Relaxed point defects in MoMg3N4 (Pmn21)

Each is one defect in a periodic cell, named by the atoms that it adds and removes. Nearby atoms may have rearranged, and its site needn't be the most stable one. Unless it was free, the lattice is the bulk crystal's, which may come from another functional.

One Mg vacancy (Mg59Mo20N80, charge -2), relaxed in r2SCAN:
159
Lattice="-13.4539 0 0 -6.727 -5.8161 10.4537 -6.727 11.6322 5.2268" pbc="T T T"
N -10.083 -0.786 2.029
N -3.37 -0.786 2.028
N -11.429 1.975 2.024
N -2.025 1.975 2.023
N -8.454 1.876 2.069
N -5 1.876 2.069
Mg -8.412 3.884 2.538
Mg -5.04 3.884 2.537
Mg -6.727 0.91 2.59
Mo -10.042 1.009 2.619
Mo -3.412 1.009 2.618
Mg -15.147 3.894 2.566
Mg -11.759 3.895 2.566
N -16.827 6.838 4.439
N -10.081 6.839 4.439
N -16.833 1.025 4.485
N -10.074 1.025 4.485
N -18.606 9.744 4.597
N -8.303 9.745 4.597
N -15.007 9.76 4.644
N -11.902 9.76 4.643
N -15.026 -1.86 4.68
N -11.882 -1.86 4.68
N -8.276 -1.877 4.661
N -5.177 -1.877 4.661
N -6.727 0.78 4.705
N -15.006 3.955 4.665
N -11.902 3.956 4.665
N -8.272 3.958 4.654
N -5.182 3.958 4.654
N -13.455 6.619 4.659
N -6.727 6.626 4.662
N -13.454 0.772 5.006
Mg -15.123 1.919 5.133
Mg -11.786 1.919 5.133
Mo -6.727 -1.001 5.235
Mg -16.817 -0.919 5.174
Mg -10.091 -0.919 5.174
Mg -8.39 1.936 5.176
Mg -5.063 1.936 5.176
Mo -13.454 4.835 5.216
Mo -6.727 4.846 5.216
Mg -16.823 4.891 5.155
Mg -10.084 4.891 5.155
Mg -18.514 7.776 5.181
Mg -15.127 7.754 5.164
Mg -11.782 7.754 5.163
Mg -8.394 7.777 5.181
Mo -13.455 10.638 5.212
Mo -6.727 10.608 5.195
Mg -16.838 10.689 5.175
Mg -10.07 10.688 5.174
Mo -13.454 -1.006 5.292
N -20.181 10.469 6.966
N -6.726 -1.028 7.082
N -13.454 4.819 7.062
N -6.727 4.836 7.063
N -13.454 10.605 7.055
N -13.454 -1.12 7.152
N -15.274 -3.957 7.262
N -11.634 -3.957 7.262
N -8.535 -3.946 7.256
N -4.92 -3.945 7.255
N -16.829 -0.795 7.293
N -10.078 -0.796 7.293
N -18.385 1.886 7.281
N -15.294 1.885 7.282
N -11.614 1.885 7.282
N -8.522 1.886 7.281
N -16.824 5.035 7.263
N -10.084 5.036 7.262
N -18.356 7.712 7.282
N -15.265 7.7 7.261
N -11.643 7.7 7.261
N -8.551 7.712 7.282
Mg -13.454 0.894 7.658
Mg -15.173 -1.956 7.811
Mg -11.735 -1.955 7.81
Mg -18.485 -1.945 7.802
Mg -8.421 -1.946 7.802
Mg -6.727 0.927 7.78
Mo -16.83 0.992 7.833
Mo -10.077 0.992 7.832
Mg -18.489 3.901 7.777
Mg -15.157 3.895 7.767
Mg -11.751 3.895 7.766
Mg -8.42 3.901 7.776
Mg -20.181 6.793 7.778
Mo -16.817 6.817 7.827
Mg -13.453 6.77 7.768
Mo -10.091 6.817 7.826
Mg -15.168 9.718 7.783
Mg -11.74 9.719 7.782
Mg -18.487 9.776 7.813
Mg -8.42 9.776 7.812
N -16.821 -4.809 9.663
N -10.087 -4.809 9.663
N -16.827 1.001 9.681
N -10.081 1.001 9.68
N -16.815 6.827 9.671
N -10.093 6.826 9.67
N -13.454 0.775 9.828
N -13.455 -5.033 9.879
N -6.727 -5.029 9.876
N -18.637 -1.891 9.897
N -15.017 -1.891 9.909
N -11.891 -1.891 9.908
N -8.27 -1.891 9.897
N -20.181 0.785 9.887
N -21.732 3.946 9.875
N -18.631 3.946 9.876
N -15.009 3.942 9.864
N -11.9 3.941 9.864
N -20.181 6.615 9.884
N -13.454 6.61 9.865
Mg -15.122 -3.905 10.437
Mg -11.786 -3.905 10.437
Mo -20.181 -0.999 10.45
Mg -16.826 -0.95 10.402
Mo -13.454 -0.991 10.424
Mg -10.081 -0.951 10.401
Mg -21.843 1.928 10.39
Mg -18.519 1.928 10.391
Mg -15.111 1.916 10.356
Mg -11.797 1.916 10.356
Mo -20.182 4.835 10.435
Mo -13.455 4.829 10.419
Mg -16.817 4.881 10.384
Mg -10.092 4.881 10.384
Mg -15.118 7.744 10.396
Mg -11.79 7.744 10.396
Mg -21.853 7.765 10.392
Mg -18.509 7.765 10.392
Mg -18.548 -3.934 10.469
Mg -8.36 -3.934 10.468
N -20.18 -0.997 12.297
N -13.453 -0.972 12.27
N -20.182 4.816 12.278
N -13.454 4.816 12.255
N -16.813 -0.771 12.507
N -10.093 -0.771 12.506
N -21.99 1.887 12.489
N -18.372 1.887 12.49
N -15.264 1.879 12.462
N -11.644 1.879 12.461
N -23.546 5.023 12.479
N -16.818 5.023 12.479
Mg -20.181 0.949 13.002
Mo -23.55 1.005 13.045
Mo -16.812 1.006 13.046
Mg -13.454 0.958 13.005
Mg -21.883 3.901 13.006
Mg -18.481 3.9 13.006
Mg -15.151 3.893 12.99
Mg -11.758 3.893 12.99
Mg -20.182 6.767 13.007
Mg -13.454 6.752 13.035
Mo -23.552 6.8 13.053
Mo -16.811 6.8 13.053
